Relaxed surfaces of NaLa2TaO6 (P21/c)

Miller indices refer to the conventional cell with roughly a = 5.7 Å, b = 6.0 Å, c = 10.0 Å, beta = 124.0°. A slab's termination, or an adsorbate's site, needn't be the most stable one. Unless it was free, the lattice is the bulk crystal's, which may come from another functional.

A (11-3) slab (16 La, 8 Na, 48 O and 8 Ta atoms), relaxed in r2SCAN:
80
Lattice="8.2523 0 0 0.3163 11.6618 0 0 0 27.298" pbc="T T F"
O 0.598 4.313 7.923
O 4.193 5.358 8.321
O 0.468 1.221 8.369
O 8.056 7.091 8.527
O 6.543 2.883 8.956
La 2.146 5.781 9.031
La 6.302 5.469 9.053
Ta 0.21 2.996 9.158
Na 4.31 3.031 9.168
O 6.741 9.534 9.244
Na 4.5 8.697 9.29
O 2.121 8.26 9.413
Ta 8.431 8.631 9.536
La 6.746 0.241 9.581
La 2.102 0.402 9.787
O 2.137 2.898 9.9
O 4.479 0.808 10.225
O 0.804 10.483 10.174
O 8.075 4.461 10.53
O 5.288 7.023 10.714
O 8.1 1.692 10.929
O 4.852 4.237 11.13
O 8.239 7.988 11.265
O 4.104 10.013 11.27
O 2.664 6.011 11.433
La 2.375 8.556 12.02
O 6.558 11.21 11.99
Ta 4.378 0.157 12.129
Ta 4.549 5.871 12.141
O 2.46 0.727 12.172
La 6.798 3.194 12.172
Na 0.389 5.909 12.162
La 6.144 8.82 12.172
La 2.584 3.171 12.258
Na 0.524 11.646 12.395
O 4.845 1.853 12.933
O 6.367 5.689 12.937
O 4.195 7.569 13.205
O 0.589 3.844 13.427
O 3.754 4.787 13.645
O 1.371 9.932 13.653
O 4.535 10.875 13.871
O 0.929 7.15 14.093
O 8.216 1.204 14.365
O 7.01 9.03 14.361
Na 4.6 3.073 14.903
La 2.541 11.549 15.04
O 2.348 2.33 15.126
La 7.233 5.899 15.126
Na 4.736 8.81 15.136
La 6.579 11.525 15.126
Ta 0.431 2.9 15.169
Ta 0.575 8.848 15.157
O 6.819 3.509 15.308
La 2.75 6.163 15.278
O 2.461 8.708 15.865
O 1.021 4.706 16.028
O 5.138 6.731 16.033
O 8.525 10.482 16.168
O 4.961 1.365 16.369
O 8.089 7.697 16.584
O 5.302 10.258 16.768
O 0.33 2.249 17.073
O 4.321 4.236 17.124
O 2.672 0.159 17.398
La 2.707 2.656 17.511
La 6.315 2.816 17.717
Ta 4.946 6.088 17.762
O 3.003 6.459 17.885
Na 0.625 6.022 18.008
Na 0.498 0.027 18.13
Ta 4.598 0.061 18.14
O 6.636 5.185 18.054
La 7.075 9.25 18.245
O 6.518 0.174 18.342
La 2.978 8.938 18.267
O 5.321 7.628 18.771
O 4.341 1.836 18.929
O 0.932 9.361 18.977
O 4.527 10.406 19.375

A (11-3) slab (16 La, 8 Na, 48 O and 8 Ta atoms), relaxed in r2SCAN:
80
Lattice="8.2523 0 0 0.3163 11.6618 0 0 0 27.0565" pbc="T T F"
O 0.469 7.261 8.119
O 7.898 1.379 8.231
O 4.219 5.414 8.235
O 4.143 11.175 8.232
O 6.609 9.121 8.518
La 6.268 11.476 8.887
Na 4.042 3.157 9.02
La 1.878 0.018 9.12
Na 4.351 8.945 9.057
La 6.203 5.825 9.233
La 2.379 6.166 9.201
Ta 8.294 8.648 9.295
Ta 8.169 2.838 9.393
O 1.874 2.381 9.538
O 6.313 3.466 9.464
O 0.427 4.713 9.466
O 2.05 8.717 9.751
O 8.351 10.573 9.86
O 4.477 6.946 10.47
O 4.855 1.102 10.62
O 7.671 7.648 10.737
O 7.991 2.167 11.141
O 4.785 9.964 11.102
O 3.756 4.198 11.189
O 2.297 0.1 11.457
Na 0.175 5.815 11.94
La 2.051 2.653 11.989
La 5.839 2.907 11.951
O 6.142 5.284 12.008
Na 8.559 11.635 11.993
Ta 4.213 5.897 12.113
O 2.357 6.488 12.122
Ta 4.527 11.63 12.099
La 2.638 8.882 12.151
La 6.526 8.912 12.434
O 6.365 11.441 12.799
O 3.86 1.652 13.143
O 4.82 7.508 13.168
O 0.584 9.607 13.15
O 0.829 4.096 13.44
O 3.813 10.51 13.616
O 0.466 1.292 13.913
O 4.058 4.999 13.906
O 8.075 7.098 13.889
O 6.53 3.164 14.257
La 6.368 5.694 14.622
La 2.004 5.723 14.905
O 2.285 8.117 14.935
Ta 0.429 8.709 14.943
Ta 0.115 2.976 14.957
O 6.753 9.322 15.048
La 6.739 0.037 15.105
La 2.275 0.291 15.068
Na 4.335 2.971 15.064
Na 4.468 8.791 15.116
O 2.028 2.844 15.6
O 4.587 0.777 15.916
O 0.887 10.408 15.867
O 8.11 4.642 15.954
O 5.224 6.957 16.319
O 7.723 1.842 16.437
O 8.418 7.659 16.587
O 4.543 4.032 17.197
O 2.592 5.889 17.306
O 2.452 0.562 17.519
O 4.215 9.892 17.59
O 6.582 11.139 17.593
Ta 4.409 0.105 17.663
Ta 4.601 5.958 17.762
La 6.692 8.781 17.823
La 2.448 2.926 17.937
La 2.263 8.439 17.855
Na 0.291 5.661 17.999
Na 0.6 11.449 18.036
La 6.626 3.13 18.17
O 6.285 5.485 18.539
O 4.68 1.565 18.826
O 0.499 3.431 18.824
O 0.423 9.191 18.821
O 4.173 7.345 18.937

A (011) slab (24 La, 12 Na, 72 O and 12 Ta atoms), relaxed in r2SCAN:
120
Lattice="11.3846 0 0 5.5718 10.1148 0 0 0 30.1031" pbc="T T F"
Na 5.49 6.516 7.99
Na 2.526 1.494 8.122
O 6.771 9.954 8.711
O 6.741 0.352 8.793
O 1.939 3.485 8.825
O 7.75 3.522 8.91
La 13.853 8.651 8.981
O 4.442 4.994 9.172
O 7.318 6.306 9.23
O 10.116 5.141 9.298
O 13.232 6.391 9.295
O 4.718 8.164 9.353
La 8.399 8.318 9.42
O 10.698 8.255 9.365
La 11.107 3.073 9.541
O 4.049 0.821 9.592
O 9.781 0.753 9.572
La 5.638 2.996 9.582
Ta 2.69 4.808 10.021
Ta 8.379 4.855 10.093
Ta 5.501 9.823 10.184
Ta 11.203 9.942 10.247
O 11.976 1.409 11.036
La 11.328 6.599 11.044
O 12.796 8.938 10.969
O 6.921 8.742 11.1
O 3.67 3.411 11.236
O 12.432 4.468 11.2
La 5.526 6.578 11.212
O 6.193 1.441 11.3
O 9.358 3.46 11.3
O 6.766 4.495 11.301
O 8.949 6.31 11.452
O 14.672 6.097 11.554
La 8.554 1.201 11.721
La 2.863 1.271 11.762
O 10.025 9.346 11.824
O 15.791 9.39 11.86
Na 11.261 3.052 12.714
Na 14.002 8.1 12.695
Na 5.561 3.084 12.762
Na 8.283 8.114 12.799
O 12.115 6.85 13.343
O 6.483 6.787 13.375
La 13.969 4.94 13.495
La 8.31 4.962 13.512
O 7.725 0.006 13.698
O 7.623 10.109 13.715
O 4.343 1.53 13.929
O 10.014 1.542 13.899
O 1.771 2.726 14.029
O 7.457 2.763 14.097
La 11.055 9.546 14.054
La 5.349 9.557 14.078
O 10.556 4.639 14.248
O 4.819 4.66 14.249
O 15.287 7.341 14.444
O 9.551 7.278 14.479
Ta 2.726 1.291 15.052
Ta 8.418 1.291 15.052
Ta 5.512 6.349 15.052
Ta 11.204 6.349 15.052
O 12.857 5.42 15.624
O 7.121 5.357 15.659
O 6.205 8.038 15.854
O 11.851 8.058 15.855
La 5.674 3.14 16.025
La 11.353 3.151 16.049
O 14.95 9.934 16.006
O 9.253 9.972 16.074
O 6.822 1.041 16.204
O 1.108 1.053 16.174
O 3.4 2.588 16.388
O 9.111 2.577 16.405
La 14.098 7.736 16.591
La 8.439 7.758 16.608
O 4.54 5.911 16.728
O 10.292 5.847 16.76
Na 2.74 4.584 17.304
Na 5.462 9.613 17.341
Na 8.406 4.598 17.408
Na 11.146 9.646 17.389
O 6.617 3.307 18.243
La 2.588 1.312 18.341
O 12.382 3.351 18.279
La 8.282 1.382 18.382
O 7.736 6.6 18.549
O 13.459 6.387 18.651
O 10.643 1.142 18.803
O 15.642 8.203 18.802
O 13.049 9.237 18.803
La 5.497 6.12 18.891
O 9.976 8.23 18.903
O 7.354 9.286 18.867
O 4.102 3.955 19.003
O 4.86 1.174 19.067
O 9.611 3.759 19.134
La 11.08 6.099 19.06
Ta 11.204 2.755 19.856
Ta 5.522 2.875 19.919
Ta 14.029 7.843 20.01
Ta 8.333 7.89 20.082
O 1.402 1.762 20.511
O 7.055 1.83 20.531
La 5.385 9.701 20.521
La 11.3 9.625 20.562
La 2.624 4.379 20.683
O 11.71 4.443 20.738
O 6.305 4.533 20.75
O 9.175 6.306 20.808
O 12.292 7.557 20.805
O 3.705 6.392 20.873
O 6.581 7.703 20.931
La 8.555 4.047 21.122
O 14.658 9.176 21.193
O 10.095 2.231 21.31
O 9.085 9.213 21.278
O 4.252 2.743 21.392
Na 2.925 1.088 21.981
Na 5.533 6.182 22.113

A (010) slab (8 La, 4 Na, 24 O and 4 Ta atoms), relaxed in r2SCAN:
40
Lattice="5.6923 0 0 -0.1205 8.1615 0 0 0 27.2628" pbc="T T F"
O 2.321 0.133 8.176
O 1.684 3.913 8.296
O 5.061 2.303 8.721
La 2.631 6.224 8.867
Na 0.081 0.115 8.955
La 2.823 1.974 9.281
Ta 0.072 3.957 9.344
O 0.356 5.971 9.327
O 4.013 4.519 10.057
O 3.711 7.598 10.528
O 0.86 3.527 10.958
O 1.125 0.38 11.117
La 5.42 6.236 11.736
O 3.456 1.858 11.761
Ta 2.788 0.045 12.116
Na 2.793 4.043 12.054
O 2.054 6.292 12.363
La -0.006 1.935 12.61
O 4.292 7.764 13.21
O 4.613 4.66 13.464
O 1.827 0.58 13.799
O 1.506 3.684 14.053
La 2.78 6.016 14.652
O 4.96 2.211 14.9
Ta 5.574 4.126 15.147
Na -0.113 8.124 15.208
La 2.634 2.155 15.527
O 0.549 5.938 15.502
O 3.911 4.461 16.146
O 3.646 7.608 16.305
O 0.925 3.517 16.735
O 1.227 0.438 17.206
O 3.262 1.89 17.935
Ta 2.858 8.037 17.919
La -0.083 6.055 17.982
Na 2.867 4.196 18.307
La 5.538 2.143 18.395
O 2.155 6.384 18.542
O 4.47 7.994 18.966
O 5.107 4.214 19.087

A (10-2) slab (12 La, 6 Na, 36 O and 6 Ta atoms), relaxed in r2SCAN:
60
Lattice="5.9748 0 0 0 10.0199 0 0 0 29.5496" pbc="T T F"
Na 0.078 9.941 7.929
O 3.5 2.699 8.465
O 5.603 7.896 8.61
O 1.903 0.237 9.069
O 1.109 5.375 9.176
La 5.487 3.608 9.284
La 3.401 8.422 9.427
O 4.62 0.487 9.634
O 4.351 5.674 9.731
Ta 2.96 1.649 9.927
Ta 0.058 6.712 10.045
O 1.318 2.621 10.502
O 1.654 7.67 10.749
O 4.052 2.91 11.117
La 2.579 4.884 11.235
O 4.918 7.959 11.282
La 0.365 9.943 11.313
O 2.716 0.454 11.656
O 0.269 5.463 11.717
Na 5.958 3.298 12.52
Na 2.966 8.32 12.596
O 5.653 1.128 13.213
O 3.286 6.108 13.165
La 3.299 1.651 13.595
O 1.99 3.653 13.58
La 5.627 6.701 13.584
O 0.996 8.707 13.682
O 4.65 3.93 14.32
O 4.266 9.024 14.367
Ta 2.975 4.936 14.73
Ta 5.963 9.981 14.82
O 1.663 0.966 15.23
O 1.278 5.892 15.183
O 3.983 6.21 15.868
O 4.977 1.244 15.97
La 0.311 3.246 15.955
La 2.64 8.215 15.965
O 2.666 3.769 16.337
O 0.299 8.808 16.385
Na 2.97 1.599 17.03
Na 5.953 6.597 16.954
O 3.257 9.454 17.832
O 5.703 4.442 17.894
La 3.352 4.974 18.237
La 5.566 0.013 18.314
O 1.93 6.957 18.267
O 1.064 1.987 18.433
O 4.642 7.247 18.801
O 4.305 2.276 19.047
Ta 3.045 8.205 19.504
Ta 5.947 3.248 19.623
O 1.363 9.243 19.819
O 1.632 4.409 19.916
La 0.414 6.495 20.123
La 2.5 1.289 20.265
O 4.096 9.541 20.374
O 4.89 4.659 20.48
O 2.615 7.021 20.939
O 0.512 2.198 21.084
Na 3.066 4.976 21.62

A (111) slab (16 La, 8 Na, 48 O and 8 Ta atoms), relaxed in r2SCAN:
80
Lattice="8.2523 0 0 -0.4826 11.5378 0 0 0 26.934" pbc="T T F"
O 3.308 4.275 7.985
O -0.248 8.039 8.026
O 0.29 2.071 8.102
O 3.637 9.643 8.218
O 5.799 11.196 8.672
La 6.108 8.736 8.843
Na -0.072 5.818 8.897
La 6.641 2.64 9.012
O 4.441 1.638 9.133
O 5.913 4.957 9.061
La 1.609 8.691 9.079
Na -0.298 11.531 9.141
La 2.164 2.556 9.159
Ta 4.021 5.461 9.209
Ta 3.978 11.236 9.209
O 2.297 6.457 9.406
O 1.979 11.366 9.634
O 4.822 7.177 10.049
O 0.461 3.911 10.377
O 7.631 9.607 10.462
O 3.707 4.555 10.794
O 7.573 1.355 10.872
O 4.277 10.645 10.97
O 7.949 6.845 11.125
O 1.784 8.628 11.499
O 1.952 2.038 11.826
La 1.837 5.875 11.795
Na 4.235 2.725 11.945
La 5.942 5.852 11.855
Ta 0.104 2.814 11.962
Na 4.042 8.545 11.96
O 6.478 3.532 12.131
Ta -0.108 8.581 12.088
La 2.091 11.272 12.119
La 6.206 11.267 12.359
O 6.25 8.515 12.656
O 0.125 10.34 13
O 0.759 4.268 13.151
O 3.691 6.6 13.168
O 4.814 0.964 13.314
O 7.998 1.719 13.62
O 0.386 7.622 13.766
O 3.318 9.954 13.783
O 3.952 3.881 13.934
O 6.079 5.706 14.278
La 6.123 2.954 14.575
La 1.986 2.949 14.815
Ta 4.185 5.641 14.846
O 5.851 10.69 14.803
Na 0.035 5.677 14.974
Ta 3.973 11.407 14.972
Na -0.159 11.497 14.989
O 2.607 0.645 15.108
La 2.239 8.347 15.139
La 6.387 8.37 15.079
O 2.293 5.594 15.435
O 4.38 7.377 15.809
O 8.051 3.576 15.964
O 5.239 1.328 16.062
O 0.37 9.667 16.14
O 4.698 4.614 16.472
O 3.616 10.311 16.557
O 7.507 7.045 16.885
O 2.097 2.855 17.3
O 1.779 7.764 17.528
Ta 0.099 2.985 17.725
Ta 0.055 8.761 17.725
La 2.395 0.128 17.775
O 0.118 1.045 17.801
Na 4.375 2.69 17.793
La 6.17 0.044 17.922
La 2.468 5.53 17.855
O 6.416 9.264 17.873
Na 4.148 8.404 18.037
La 6.221 5.485 18.091
O 6.53 3.025 18.262
O 0.439 4.579 18.716
O 4.269 0.612 18.832
O 4.325 6.183 18.908
O 0.768 9.946 18.949
